Relaxed point defects in BaSr3Sn4O12 (Pm)

Each is one defect in a periodic cell, named by the atoms that it adds and removes. Nearby atoms may have rearranged, and its site needn't be the most stable one. Unless it was free, the lattice is the bulk crystal's, which may come from another functional.

Ba in place of one O atom (Ba5O47Sn16Sr12, charge +4), loosely relaxed in r2SCAN:
80
Lattice="-5.7654 -8.1248 5.7398 5.7654 -8.1248 -5.7398 0.0062 0 11.514" pbc="T T T"
Sr 3.132 -8.328 -2.877
Sr 2.83 -12.074 -2.743
O 4.155 -5.879 -1.671
O 1.191 -14.179 -1.131
O 2.989 -8.096 -0.273
Sn 2.867 -10.108 -0.062
Ba 5.733 -8.168 0.01
Ba 0.025 -8.145 -0.008
Sn 2.898 -6.084 -0.046
Ba 0.041 -0.073 0.011
O 2.611 -12.138 0.074
O 2.791 -4.089 0.172
Sr 0.174 -3.997 0.165
O -1.11 -14.233 1.167
O 4.267 -10.2 1.441
O 1.454 -9.844 1.439
O 1.433 -2.03 1.416
O 1.573 -6.248 1.554
O 0.068 -12.137 2.536
Sr 2.538 -11.656 2.53
O 0.131 -4.087 2.735
Sr -2.754 -12.068 2.808
Sn -0.052 -10.111 2.843
Sr 2.882 -8.028 2.816
Sr 2.813 -4.094 2.818
Sn 0.048 -14.183 2.862
Sn -0.033 -6.086 2.874
Sn -0.008 -2.083 2.867
O -0.22 -8.099 3.006
O 0.013 -0.015 2.971
Sr -2.854 -8.337 3.08
O 5.38 -8.222 3.136
O -1.669 -5.89 4.122
O -1.439 -10.375 4.305
O 1.423 -10.283 4.277
O -1.428 -2.236 4.298
O 1.496 -2.157 4.263
O 1.293 -6.023 4.479
O 1.293 -14.003 4.595
O 3.113 -8.221 5.322
Sr 0.025 -4.011 5.649
Sn -2.872 -10.211 5.723
Sn 2.895 -10.24 5.719
Ba 0.032 -8.165 5.709
O -2.795 -8.142 5.708
Sn 2.996 -6.124 5.677
Sr -0.085 -12.13 5.78
Sn -2.877 -6.061 5.774
O 2.763 -4.091 6.034
O 2.581 -12.255 6.186
O -1.27 -14.218 7.028
O -1.14 -5.923 7.022
O -1.47 -10.228 7.216
O 4.313 -10.172 7.203
O 1.48 -9.859 7.194
O 1.983 -6.705 7.277
O -3.842 -6.185 7.639
O 0.421 -4.122 8.249
Sn 0.523 -6.123 8.315
O 0.273 -12.217 8.435
Sr -2.98 -8.618 8.503
Sn 0.021 -10.156 8.598
Sn -0.023 -2.117 8.621
Sn -0.062 -14.247 8.72
O -0.357 -7.956 8.752
Ba -2.02 -5.841 9.469
O -1.645 -13.857 9.841
O -1.44 -10.365 10.046
O 1.488 -10.098 9.98
O -1.459 -2.814 10.028
O 1.472 -2.115 10.035
O 1.161 -5.962 10.22
O -2.768 -7.956 11.098
Sr -0.082 -12.183 11.416
Sn -2.896 -10.159 11.501
Sn -3.174 -6.129 12.003
O -1.267 -6.02 12.646
O -4.319 -9.857 12.938
O -1.529 -10.026 12.979
O -4.228 -6.717 13.447

Ba in place of one O atom (Ba5O47Sn16Sr12, charge +3, atomic moments summing to 0.9 μB), relaxed in r2SCAN:
80
Lattice="-5.7654 -8.1248 5.7398 5.7654 -8.1248 -5.7398 0.0062 0 11.514" pbc="T T T"
O 5.002 -8.442 -2.949
O 1.473 -6.205 -1.435
O 3.103 -8.162 -0.206
Sn 2.87 -10.205 0.035
Sn 2.892 -6.106 -0.015
Sr 0.1 -4.063 -0.035
O 2.656 -4.063 0.119
O 2.383 -12.188 0.517
O -1.226 -13.827 1.381
O -1.226 -10.548 1.381
O 1.48 -6.38 1.497
O 1.487 -9.799 1.585
Ba 0.845 -12.188 2.688
O -0.763 -7.809 2.79
Sn -0.054 -5.95 2.84
O 0.505 -4.063 2.827
Sn -0.054 -2.176 2.841
Sn -0.177 -14.768 2.875
Sn -0.177 -9.607 2.875
O 5.61 -8.102 2.89
Sr 2.934 -8.047 2.934
O -1.376 -13.832 4.235
O -1.377 -10.543 4.234
O 1.354 -9.843 4.227
O -4.293 -10.046 4.305
O 1.359 -6.29 4.348
O -1.548 -5.603 4.273
O -1.549 -2.523 4.272
O 2.384 -12.188 5.201
O -2.663 -8.089 5.534
Sr 0.061 -4.063 5.616
Sn 2.874 -10.214 5.672
Sn -2.873 -10.145 5.725
O 3.112 -8.153 5.754
Ba 0.019 -8.078 5.824
Sn 2.9 -6.095 5.759
Sn -2.895 -6.046 5.775
O 2.612 -4.063 5.795
Ba 0.019 -0.049 5.824
Sr -0.124 -12.187 5.961
O -1.429 -14.105 7.137
O -1.429 -10.271 7.137
O -1.271 -5.899 7.084
O -1.272 -2.227 7.084
O 1.487 -10.147 7.199
O -4.286 -9.871 7.237
O -4.278 -6.452 7.325
O 1.664 -6.339 7.329
Sr -2.832 -12.188 8.547
O 0.094 -12.188 8.55
Sn -0.026 -14.202 8.599
Sr 2.803 -12.188 8.562
Sn -0.026 -10.174 8.599
O -0.155 -8.149 8.63
Sn 0.118 -6.125 8.599
Sr -2.078 -4.063 8.581
O 0.326 -4.063 8.587
Sr 2.864 -4.063 8.589
Sn 0.118 -2.001 8.599
Sr 2.615 -8.325 8.682
Sr -2.832 -8.203 8.674
O -1.538 -14.031 9.97
O -1.538 -10.345 9.97
O -4.412 -6.408 9.967
O -1.393 -5.943 9.984
O -1.393 -2.183 9.984
O 1.38 -14.183 10.107
O 1.38 -10.192 10.108
O -4.406 -9.961 10.087
Sr -0.148 -12.188 11.108
Ba 0.015 -8.068 11.444
Sn -2.892 -6.037 11.411
Ba 0.015 -0.057 11.444
Sn -2.866 -10.156 11.498
O -2.653 -8.098 11.494
O -1.438 -5.603 12.814
O -1.437 -2.523 12.814
O -4.279 -6.104 12.939
O -4.102 -9.912 13.069
Sr -3.15 -7.927 14.422

Ba in place of one Sn atom (Ba5O48Sn15Sr12, charge -2), loosely relaxed in r2SCAN:
80
Lattice="-5.7654 -8.1248 5.7398 5.7654 -8.1248 -5.7398 0.0062 0 11.514" pbc="T T T"
O 5.457 -8.13 -2.874
Sr 2.899 -8.139 -2.639
O 1.433 -6.327 -1.113
O 2.371 -12.14 -0.166
Sn 2.864 -10.18 -0.011
Ba -0.003 -8.121 0.038
O 3.18 -8.151 0.078
Sn 2.934 -6.065 0.084
O 2.482 -4.043 0.068
Ba -0.004 -0.031 0.08
O -1.098 -13.944 1.135
O -1.233 -5.867 1.24
O 1.577 -9.961 1.575
O 1.72 -6.293 1.766
Sn 0.013 -14.194 2.823
Sr 2.831 -4.042 2.756
Sn 0.003 -2.048 2.829
O 0.343 -12.183 2.852
Sn -0.005 -10.183 2.853
Sr 2.825 -8.215 2.931
O -0.272 -8.142 2.897
O 5.328 -8.105 2.864
Sn 0 -6.08 2.868
O 0.289 -4.053 2.906
Sr -2.85 -8.157 2.978
O -1.719 -5.93 3.967
O -1.564 -13.973 4.143
O -1.565 -10.438 4.158
O -1.538 -2.244 4.181
O 1.311 -10.062 4.418
O -4.358 -9.793 4.379
O 1.233 -14.346 4.47
O 1.227 -6.152 4.529
O 3.155 -8.162 5.432
Sr -0.028 -12.198 5.518
Sn -2.946 -6.051 5.639
Sr 0.031 -3.96 5.587
Sn -2.866 -10.171 5.741
O -2.576 -8.12 5.714
Sn 2.964 -6.089 5.698
Sn 2.873 -10.181 5.762
Ba 0.058 -8.151 5.81
O 2.524 -4.064 5.932
O 2.401 -12.15 6.078
O -1.426 -5.476 6.697
O -1.211 -13.893 6.998
O -1.29 -10.649 6.986
O -1.343 -2.318 7.059
O -4.144 -9.915 7.34
O 1.62 -9.805 7.361
O 2.078 -6.487 7.377
O -4.092 -6.316 7.366
Sr -2.852 -4.054 8.421
Ba -0.035 -6.178 8.486
Sr 2.908 -4.132 8.526
Sn 0.005 -14.212 8.605
Sn -0.022 -10.285 8.594
O -0.709 -8.473 8.611
Sn 0.025 -1.97 8.619
O 0.457 -12.232 8.69
O 0.524 -3.837 8.725
Sr -3.052 -8.117 8.772
O -1.61 -13.892 9.835
O -1.572 -2.346 9.945
O -1.551 -10.664 10.003
O -1.807 -5.587 10.044
O -4.404 -10.028 10.111
O 1.369 -9.884 10.12
O -2.643 -8.124 11.336
Sr -0.036 -4.112 11.268
Sr -0.049 -12.145 11.38
Sn -2.87 -10.181 11.494
Ba -5.736 -8.146 11.516
Sn -2.942 -6.038 11.558
O -1.319 -10.385 12.829
O -1.288 -2.296 12.789
O -4.178 -9.782 13.019
O -4.136 -6.441 13.142
Sr -2.825 -4.007 14.305
O -4.506 -6.36 15.922

Ba in place of one Sn atom (Ba5O48Sn15Sr12, charge -1, atomic moments summing to 0.9 μB), loosely relaxed in r2SCAN:
80
Lattice="-5.7654 -8.1248 5.7398 5.7654 -8.1248 -5.7398 0.0062 0 11.514" pbc="T T T"
O 5.477 -8.13 -2.871
Sr 2.93 -8.145 -2.636
O 1.434 -6.342 -1.095
O 2.376 -12.139 -0.173
Sn 2.866 -10.184 -0.011
O 3.191 -8.162 0.09
Ba -0.009 -8.121 0.055
Sn 2.941 -6.073 0.092
O 2.51 -4.048 0.083
Ba -0.001 -0.033 0.064
O -1.118 -13.959 1.139
O -1.241 -5.872 1.243
O 1.577 -9.97 1.571
O 1.722 -6.297 1.77
Sr 2.872 -12.193 2.696
Sn 0.008 -14.196 2.826
O 0.303 -12.183 2.845
Sr 2.838 -4.032 2.756
Sn 0.001 -2.048 2.826
Sn -0.005 -10.18 2.852
Sr 2.824 -8.215 2.932
O -0.271 -8.141 2.897
O 5.331 -8.109 2.866
Sn 0.002 -6.082 2.864
O 0.285 -4.055 2.88
Sr -2.86 -8.157 2.969
O -1.699 -5.92 3.985
O -1.559 -13.99 4.15
O -1.558 -10.423 4.172
O -1.539 -2.244 4.18
O 1.321 -10.066 4.408
O -4.379 -9.861 4.365
O 1.359 -1.913 4.368
O 1.247 -14.33 4.46
O 1.22 -6.149 4.539
Sr -0.026 -12.192 5.534
O 3.142 -8.15 5.45
Sr 0.011 -3.984 5.544
Sn -2.95 -6.048 5.637
Sn -2.869 -10.176 5.742
O -2.616 -8.127 5.684
Sn 2.96 -6.081 5.681
Sn 2.871 -10.176 5.759
Ba 0.026 -8.155 5.776
O 2.53 -4.059 5.912
O 2.418 -12.149 6.059
O -1.434 -5.508 6.726
O -1.205 -13.893 6.999
O -1.287 -10.6 7.007
O -1.335 -2.368 7.063
O -4.154 -9.919 7.327
O 1.604 -9.779 7.35
O 2.103 -6.435 7.404
O -4.113 -6.303 7.351
Ba 0 -6.18 8.496
Sn 0.007 -14.209 8.601
Sn 0.001 -10.269 8.596
O -0.74 -8.432 8.609
Sn -0.001 -1.981 8.607
O 0.455 -12.222 8.68
Sr -3.098 -8.103 8.773
O 0.583 -3.866 8.788
O -1.603 -13.881 9.834
O -1.564 -2.356 9.941
O -1.537 -10.611 9.99
O -1.791 -5.608 10.031
O 1.369 -9.859 10.112
O 1.261 -14.478 10.174
O -2.659 -8.124 11.342
Sr -0.026 -4.111 11.324
Sr -0.049 -12.149 11.376
Sn -2.879 -10.176 11.493
Ba -5.725 -8.143 11.517
Sn -2.937 -6.04 11.555
O -1.33 -10.38 12.83
O -1.303 -2.278 12.795
O -4.192 -9.814 13.031
O -4.135 -6.432 13.138
Sr -2.781 -12.25 14.253
Sr -2.825 -4.02 14.3

Sr in place of one O atom (Ba4O47Sn16Sr13, charge +2), loosely relaxed in r2SCAN:
80
Lattice="-5.7654 -8.1248 5.7398 5.7654 -8.1248 -5.7398 0.0062 0 11.514" pbc="T T T"
O 5.089 -8.347 -2.846
O 3.095 -8.151 -0.145
Sn 2.869 -10.192 0.018
Sn 2.847 -6.087 0.005
O 2.505 -4.063 0.143
O 2.391 -12.187 0.361
O -1.191 -13.769 1.326
O -1.19 -10.609 1.327
O 1.518 -9.881 1.633
O 1.518 -6.419 1.563
Sr 0.788 -12.187 2.03
O 0.456 -4.063 2.848
Sn -0.177 -14.621 2.949
Sn -0.178 -9.753 2.949
Sr 2.93 -8.073 2.938
O 5.522 -8.122 2.885
O -0.678 -7.902 2.893
Sn -0.036 -5.99 2.866
Sn -0.036 -2.136 2.867
O -1.541 -13.825 4.215
O -1.543 -10.548 4.214
O -1.567 -5.638 4.246
O -1.567 -2.487 4.246
O 1.292 -14.184 4.313
O 1.29 -10.197 4.31
O 1.333 -6.298 4.383
O -2.672 -8.099 5.596
Sr -0.002 -4.063 5.627
O 2.573 -12.188 5.659
Sn -2.919 -10.163 5.745
Sn 2.89 -10.18 5.733
O 3.091 -8.123 5.663
Sn 2.886 -6.072 5.748
Sr -0.021 -12.187 5.776
Ba 0.016 -8.082 5.827
Sn -2.897 -6.058 5.758
O 2.554 -4.063 5.79
Ba 0.017 -0.045 5.827
O -1.386 -14.054 7.062
O -1.386 -10.322 7.062
O -1.299 -5.858 7.087
O -1.3 -2.269 7.087
O 1.543 -9.97 7.26
O -4.248 -9.831 7.303
O -4.247 -6.367 7.373
O 1.667 -6.324 7.363
O 0.203 -12.188 8.448
Sn -0.022 -14.223 8.548
Sr -2.875 -12.188 8.472
Sr 2.845 -12.188 8.491
Sn -0.022 -10.153 8.548
O -0.244 -8.129 8.624
Sn 0.069 -6.107 8.611
Sr 2.82 -4.063 8.567
Sn 0.068 -2.019 8.611
Sr -2.836 -8.177 8.679
Sr -2.27 -4.064 8.705
O 0.246 -4.063 8.652
Sr 2.65 -8.259 8.758
O -1.579 -13.988 9.896
O -1.578 -10.388 9.897
O -1.459 -5.941 9.984
O -1.46 -2.186 9.983
O 1.332 -14.229 10.122
O 1.333 -10.147 10.122
O -4.432 -9.953 10.123
O 1.393 -6.253 10.127
Sr -0.211 -12.188 10.899
O -2.673 -8.129 11.405
Sn -2.879 -10.179 11.489
Ba 0.009 -8.109 11.502
Sn -2.875 -6.071 11.474
Sr 0.007 -4.062 11.468
Ba 0.009 -0.016 11.502
O -1.365 -5.726 12.837
O -1.365 -2.398 12.837
O -4.221 -6.282 13.001
O -4.098 -9.928 13.103
Sr -3.116 -7.993 14.5
O -4.374 -9.998 15.868

Sr in place of one O atom (Ba4O47Sn16Sr13, charge +4), loosely relaxed in r2SCAN:
80
Lattice="-5.7654 -8.1248 5.7398 5.7654 -8.1248 -5.7398 0.0062 0 11.514" pbc="T T T"
Sr 3.111 -8.283 -2.864
Sr 2.836 -12.092 -2.737
O 4.172 -5.895 -1.654
O 1.209 -14.193 -1.154
O 2.999 -8.104 -0.244
Sn 2.867 -10.126 -0.038
Ba 0.03 -8.151 -0.004
Ba 5.747 -8.142 0.01
Sn 2.898 -6.089 -0.037
Ba 0.033 -0.074 -0.001
O 2.598 -12.152 0.108
O 2.756 -4.096 0.129
Sr 0.123 -4.014 0.117
O -1.137 -14.257 1.188
O 4.285 -10.213 1.447
O 1.397 -2.066 1.377
O 1.493 -9.878 1.48
O 1.6 -6.254 1.582
O 0.093 -12.152 2.525
Sr 2.622 -11.717 2.613
O 0.077 -4.093 2.696
Sr -2.749 -12.083 2.82
Sn -0.027 -10.128 2.847
Sr 2.894 -8.052 2.826
Sr 2.798 -4.146 2.798
Sn 0.043 -14.189 2.856
Sn -0.023 -6.091 2.877
Sn -0.032 -2.095 2.864
O -0.182 -8.107 3.02
Sr -2.84 -8.294 3.057
O 5.405 -8.188 3.102
O -1.65 -5.906 4.141
O -1.42 -10.391 4.301
O 1.428 -10.306 4.299
O -1.433 -2.251 4.314
O 1.491 -2.205 4.255
O 1.36 -13.936 4.542
O 1.29 -5.976 4.484
O 3.077 -8.187 5.336
Sn -2.873 -10.222 5.697
Sn 2.892 -10.203 5.734
O -2.77 -8.151 5.717
Ba 0.031 -8.142 5.718
Sn 2.98 -6.112 5.692
Sr 0.023 -3.999 5.67
Sr -0.065 -12.122 5.776
Sn -2.884 -6.068 5.767
O 2.78 -4.083 6.061
O 2.642 -12.212 6.204
O -1.267 -14.179 7.027
O -1.197 -5.857 7.081
O -1.475 -10.274 7.209
O 4.28 -10.106 7.232
O 1.463 -9.827 7.208
O 1.922 -6.64 7.305
O -3.885 -6.263 7.595
O 0.432 -4.085 8.299
O 0.292 -12.209 8.444
Sn 0.453 -6.081 8.372
Sr -3.007 -8.766 8.485
Sn 0.018 -10.166 8.603
Sn -0.006 -2.081 8.618
Sn -0.046 -14.237 8.705
O -5.736 -8.149 8.738
O -0.444 -7.931 8.752
Sr -2.219 -6.171 9.263
O -1.625 -13.859 9.861
O -1.449 -10.379 10.037
O 1.476 -10.087 10
O -1.431 -2.681 10.055
O 1.158 -5.993 10.245
O -2.765 -7.931 11.019
Sr -0.075 -12.198 11.419
Sn -2.89 -10.169 11.499
Sn -3.117 -6.083 11.933
O -1.248 -6.058 12.653
O -4.312 -9.831 12.915
O -1.515 -10.007 12.974
O -4.196 -6.644 13.389
O -4.259 -10.185 15.737

Sr in place of one O atom (Ba4O47Sn16Sr13, charge +3, atomic moments summing to 0.6 μB), relaxed in r2SCAN:
80
Lattice="-5.7654 -8.1248 5.7398 5.7654 -8.1248 -5.7398 0.0062 0 11.514" pbc="T T T"
O 4.23 -9.903 -4.199
Sr 2.9 -12.115 -2.885
Sr 2.934 -8.145 -2.885
O 4.196 -6.369 -1.577
O 4.402 -9.892 -1.383
Sn 2.889 -10.126 -0.023
Ba 0.023 -8.215 0.005
Sn 2.904 -6.08 -0.007
Sr 0.065 -4.106 0.041
Ba 0.022 -0.049 0.001
O 2.871 -8.105 0.315
O -1.312 -14.389 1.32
O 1.336 -10.425 1.318
O 1.389 -2.372 1.369
O 1.504 -13.732 1.481
O 1.57 -5.858 1.548
Sr 2.827 -11.833 2.816
O 0.33 -8.107 2.846
Sn -0.051 -14.152 2.865
Sr -2.875 -12.112 2.866
Sn -0.01 -10.127 2.864
Sr -2.878 -8.142 2.903
Sr 2.905 -8.064 2.886
O 5.475 -8.11 2.892
Sn 0.009 -6.079 2.878
Sr 2.907 -4.308 2.886
O -0.345 -4.066 2.868
Sn -0.036 -2.054 2.874
O -0.35 -12.14 2.959
O 1.523 -10.321 4.238
O -4.198 -9.907 4.194
O -1.564 -6.353 4.168
O 1.475 -2.43 4.304
O 1.403 -13.829 4.394
O -1.376 -9.897 4.367
O -4.417 -6.265 4.407
O 1.334 -5.827 4.447
O -2.871 -12.194 5.383
O -2.768 -4.011 5.374
O 2.902 -8.109 5.452
Sr 0.002 -12.07 5.717
Sn -2.864 -10.18 5.689
Ba 0.021 -8.068 5.743
Sn -2.875 -6.023 5.673
Sr -0.025 -3.947 5.727
Ba 0.007 -16.193 5.756
Sn 2.913 -10.131 5.754
Sn 2.905 -6.085 5.767
O -2.871 -8.094 6.271
O -1.293 -13.95 7.061
O 1.393 -9.982 7.112
O -1.344 -5.712 7.133
O -1.435 -10.55 7.2
O 1.641 -6.358 7.344
O -1.507 -2.196 7.251
Sn 0.024 -14.209 8.633
Sn 0.079 -10.202 8.624
Sr -2.866 -9.355 8.622
O -5.207 -8.092 8.61
O -0.504 -8.089 8.641
Sr -2.839 -6.79 8.644
Sn 0.145 -6.055 8.585
Sn 0.012 -2.008 8.641
O 0.377 -12.205 8.671
O 0.303 -4.041 8.705
O 1.588 -9.889 9.929
O -1.531 -14.01 9.958
O -1.347 -10.479 10.139
O 1.283 -6.234 10.232
O -1.332 -2.282 10.154
O -2.852 -8.093 10.983
Sr -0.016 -12.283 11.483
Sn -2.872 -10.204 11.559
Sn -2.907 -6.055 11.623
O -2.789 -4.04 11.779
O -2.817 -12.207 11.853
O -1.269 -6.233 12.777
O -4.39 -9.983 12.868
O -1.568 -9.893 13.068
O -4.161 -6.357 13.107

Sr in place of one Sn atom (Ba4O48Sn15Sr13, charge -2), loosely relaxed in r2SCAN:
80
Lattice="-5.7654 -8.1248 5.7398 5.7654 -8.1248 -5.7398 0.0062 0 11.514" pbc="T T T"
O 5.404 -8.127 -2.873
Sr 2.84 -8.106 -2.683
O 1.432 -6.286 -1.178
O 2.434 -12.161 -0.043
Sn 2.872 -10.174 -0.01
Ba 0.003 -8.093 0.014
O 3.164 -8.139 0.01
Sn 2.925 -6.06 0.06
O 2.486 -4.042 0.108
O -1.173 -13.936 1.189
O -1.257 -5.838 1.252
O 1.589 -9.916 1.583
O 1.689 -6.322 1.71
Sn 0.008 -14.194 2.837
Sr 2.841 -4.05 2.771
Sn 0.005 -2.046 2.839
O 0.38 -12.184 2.853
Sn -0.003 -10.183 2.855
O -0.314 -8.138 2.877
O 5.345 -8.106 2.875
Sn -0.002 -6.077 2.855
O 0.318 -4.054 2.907
Sr 2.826 -8.178 2.97
Sr -2.864 -8.145 2.985
O -1.671 -5.869 4.024
O -1.565 -13.935 4.147
O -1.578 -10.468 4.149
O -1.547 -2.286 4.176
O 1.304 -10.015 4.428
O -4.398 -9.879 4.388
O 1.243 -14.362 4.464
O 1.278 -6.201 4.46
Sr -0.027 -12.19 5.54
O 3.17 -8.155 5.505
Sr 0.006 -4.043 5.623
Sn -2.875 -10.176 5.737
O -2.605 -8.138 5.652
Sn -2.931 -6.071 5.663
Sn 2.942 -6.083 5.709
Sn 2.879 -10.182 5.756
Ba -5.749 -8.141 5.804
Ba 0.042 -8.096 5.855
O 2.521 -4.056 5.889
O 2.43 -12.161 6.008
O -1.393 -5.685 6.806
O -1.233 -13.903 7.01
O -1.292 -10.571 7
O -1.331 -2.312 7.037
O 1.891 -6.437 7.321
O -4.134 -9.88 7.353
O 1.643 -9.846 7.365
O -4.128 -6.355 7.352
Sr -2.825 -4.086 8.431
Sr 2.856 -4.123 8.521
Sn 0.003 -14.208 8.606
Sn -0.007 -10.258 8.595
O -0.52 -8.367 8.621
Sr -0.016 -6.12 8.573
O 0.431 -3.881 8.64
Sn 0.011 -1.982 8.607
O 0.428 -12.222 8.671
Sr -2.938 -8.093 8.754
O -1.589 -13.897 9.866
O -1.585 -2.345 9.928
O -1.553 -10.588 9.976
O -1.767 -5.697 10.013
O -4.41 -10.003 10.122
O 1.362 -9.941 10.144
O 1.283 -14.449 10.173
Sr -0.032 -4.116 11.261
Sr -0.033 -12.16 11.369
O -2.639 -8.129 11.357
Sn -2.876 -10.176 11.495
Ba -5.744 -8.143 11.522
Sn -2.935 -6.051 11.543
O -1.303 -10.412 12.809
O -1.266 -2.318 12.771
O -4.158 -9.794 13.049
O -4.139 -6.419 13.136
Sr -2.841 -4.018 14.282

Sr in place of one Sn atom (Ba4O48Sn15Sr13, charge -1, atomic moments summing to 0.9 μB), relaxed in r2SCAN:
80
Lattice="-5.7654 -8.1248 5.7398 5.7654 -8.1248 -5.7398 0.0062 0 11.514" pbc="T T T"
O 5.433 -8.132 -2.88
Sr 2.842 -8.095 -2.678
O 1.446 -6.344 -1.178
O 2.418 -12.165 -0.075
Sn 2.876 -10.189 -0.005
Ba -0.006 -8.111 0.017
O 3.196 -8.169 0.087
Sn 2.923 -6.083 0.061
O 2.514 -4.057 0.115
Ba 0.014 -0.021 0.052
O -1.158 -13.966 1.168
O 1.597 -9.96 1.59
O 1.677 -6.302 1.703
Sr 2.852 -12.231 2.717
Sn 0.014 -14.213 2.827
O 0.301 -12.19 2.838
Sn -0.004 -6.086 2.848
O 0.293 -4.053 2.845
Sr 2.848 -4.043 2.774
Sn 0.001 -2.039 2.824
Sn -0.003 -10.176 2.856
Sr -2.847 -8.134 2.932
O -0.29 -8.141 2.889
O 5.323 -8.099 2.882
Sr 2.785 -8.154 2.96
O -1.666 -5.876 4.024
O -1.562 -13.991 4.142
O -1.581 -10.459 4.155
O -1.538 -2.277 4.18
O 1.258 -14.324 4.448
O 1.301 -10.046 4.425
O 1.357 -1.913 4.363
O 1.274 -6.172 4.455
O 3.162 -8.152 5.475
Sr -0.012 -4.069 5.498
Sr -0.025 -12.192 5.556
O -2.669 -8.161 5.575
Sn -2.924 -6.062 5.661
Sn 2.938 -6.088 5.707
Sn -2.844 -10.202 5.753
Sn 2.872 -10.174 5.751
Ba 0.038 -8.086 5.846
O 2.517 -4.053 5.905
O 2.432 -12.15 6.029
O -1.375 -5.684 6.8
O -1.231 -13.902 7.003
O -1.279 -10.541 7.017
O -1.308 -2.449 7.043
O -4.139 -9.891 7.323
O 1.889 -6.414 7.32
O 1.633 -9.807 7.354
O -4.103 -6.345 7.356
Sn 0.001 -14.188 8.602
Sr 2.915 -12.14 8.551
Sn 0.006 -10.21 8.601
O -0.522 -8.304 8.609
Sr 0.004 -6.051 8.586
Sn -0.057 -1.96 8.573
O 0.423 -12.193 8.673
Sr -2.95 -8.107 8.764
O 0.622 -3.807 8.943
O -1.598 -13.878 9.861
O -1.593 -2.363 9.907
O -1.547 -10.548 9.977
O -1.739 -5.657 10.031
O 1.378 -9.913 10.137
O 1.275 -14.442 10.174
Sr -0.047 -12.146 11.356
O -2.67 -8.126 11.352
Sr -0.033 -4.12 11.396
Sn -2.893 -10.175 11.495
Ba -5.726 -8.126 11.502
Sn -2.932 -6.038 11.535
O -1.334 -10.385 12.829
O -1.274 -5.884 12.782
O -1.285 -2.285 12.773
O -4.209 -9.811 13.049
O -4.149 -6.414 13.126
Sr -2.757 -12.266 14.231
O -4.419 -9.999 15.882

Sn in place of one O atom (Ba4O47Sn17Sr12, charge +2), loosely relaxed in r2SCAN:
80
Lattice="-5.7654 -8.1248 5.7398 5.7654 -8.1248 -5.7398 0.0062 0 11.514" pbc="T T T"
O 5.2 -8.278 -2.877
O 3.099 -8.15 -0.311
Ba 0.033 -8.083 -0.016
Sn 2.89 -6.119 -0.03
Sr 0.089 -4.065 -0.026
Ba 0.033 -0.048 -0.017
Sn 2.8 -10.163 0.055
O 2.664 -4.065 0.082
O 1.982 -12.19 0.649
O 1.551 -6.284 1.538
O 1.644 -9.486 1.576
Sn 0.292 -12.191 2.029
Sr 2.852 -4.065 2.718
O 5.608 -8.157 2.87
O -0.566 -7.978 2.863
Sn -0.04 -6.019 2.886
O 0.398 -4.065 2.926
Sn -0.04 -2.112 2.886
Sn 0.095 -14.558 2.983
Sn 0.095 -9.821 2.984
Sr 2.954 -7.996 3.014
O 4.178 -5.958 4.061
O -1.507 -13.929 4.181
O -1.507 -10.452 4.181
O -1.592 -5.635 4.314
O -1.592 -2.496 4.313
O 1.362 -6.343 4.36
O 1.462 -9.685 4.451
O -2.667 -8.106 5.429
O 2.568 -4.065 5.431
O 2.469 -12.19 5.569
Sr -0.117 -12.19 5.734
Sn -2.875 -10.137 5.71
Sn 2.906 -6.038 5.726
Sr 0.03 -4.065 5.662
Sn 2.911 -10.144 5.787
Ba -0.024 -8.01 5.831
Sn -2.966 -6.092 5.794
Ba -0.024 -0.121 5.831
O 3.182 -8.056 5.943
O -1.313 -14.136 7.005
O -1.313 -10.245 7.006
O -1.382 -5.779 7.103
O -1.382 -2.352 7.103
O -4.215 -9.972 7.277
O 1.629 -9.977 7.344
O -4.122 -6.771 7.315
O 1.595 -6.092 7.312
O 0.165 -12.191 8.352
Sn 0.016 -14.244 8.526
Sr 2.842 -12.19 8.508
Sn 0.016 -10.138 8.526
O -0.157 -8.099 8.61
Sn 0.006 -6.071 8.619
Sn 0.006 -2.061 8.618
Sr 2.741 -8.094 8.665
Sr 2.739 -4.066 8.72
Sr -2.811 -8.26 8.754
Sr -2.514 -4.066 8.754
O 0.135 -4.066 8.768
O -1.587 -10.298 9.801
O -1.504 -5.992 10.003
O -1.504 -2.14 10.003
O 1.308 -14.146 10.145
O 1.308 -10.235 10.146
O -4.403 -9.913 10.1
O 1.396 -6.151 10.103
O 1.396 -1.981 10.103
O -4.303 -6.57 10.191
Sr -0.272 -12.191 10.755
Sn -2.859 -10.218 11.466
Sn -2.855 -6.112 11.527
O -2.583 -8.2 11.683
O -1.196 -13.706 12.68
O -1.195 -10.676 12.681
O -1.345 -5.695 12.851
O -1.345 -2.435 12.851
O -4.17 -10.165 13.052
O -4.136 -6.28 13.084
Sr -3.024 -8.163 14.405
